Relaxed surfaces of Rb2PtC2 (P-3m1)

Miller indices refer to the conventional cell with roughly a = 5.4 Å, c = 5.2 Å. A slab's termination, or an adsorbate's site, needn't be the most stable one. Unless it was free, the lattice is the bulk crystal's, which may come from another functional.

A (10-10) slab (4 C, 2 Pt and 4 Rb atoms), relaxed in r2SCAN+rVV10 with the first 5 atoms held:
10
Lattice="5.1999 0 0 0 5.3346 0 0 0 23.5999" pbc="T T F"
Rb 1.59 2.667 6.805
C 1.839 0 8.218
C 3.103 0 8.194
Pt 5.07 0 8.197
Rb 3.776 2.667 9.834
Rb 1.428 5.334 11.265
Pt 0.15 2.666 12.904
C 2.117 2.666 12.907
C 3.381 2.666 12.884
Rb 3.617 5.333 14.293
